Relaxed structures: Zn4ZrP2As2

The amount of Te in Zn4ZrP2As2 was varied, by putting it in place of one As atom (4-fold site) in cells of 36 and 18 atoms. In each cell the atoms and the lattice relaxed.

Te substituting for As (4-fold site) in Zn4ZrP2As2 (P4/mmm), 12.5% Te, relaxed in PBEsol (VASP):
{"group": "I4/mmm", "cell": {"a": 7.883, "c": 22.605}, "sites": [["As", "2b", 0, 0, 0.5], ["As", "4c", 0, 0.5, 0], ["As", "4d", 0, 0.5, 0.25], ["As", "4e", 0, 0, 0.2492], ["P", "16m", 0.249, 0.249, 0.3826], ["Te", "2a", 0, 0, 0], ["Zn", "16n", 0, 0.2499, 0.325], ["Zn", "16n", 0, 0.2508, 0.1736], ["Zr", "8h", 0.2394, 0.2394, 0.5]]}

Te substituting for As (4-fold site) in Zn4ZrP2As2 (P4/mmm), 25% Te, relaxed in PBEsol (VASP):
{"group": "I4/mmm", "cell": {"a": 5.626, "c": 22.476}, "sites": [["As", "2b", 0, 0, 0.5], ["As", "4e", 0, 0, 0.2491], ["P", "8g", 0, 0.5, 0.1178], ["Te", "2a", 0, 0, 0], ["Zn", "16m", 0.2486, 0.2486, 0.3255], ["Zr", "4c", 0, 0.5, 0]]}
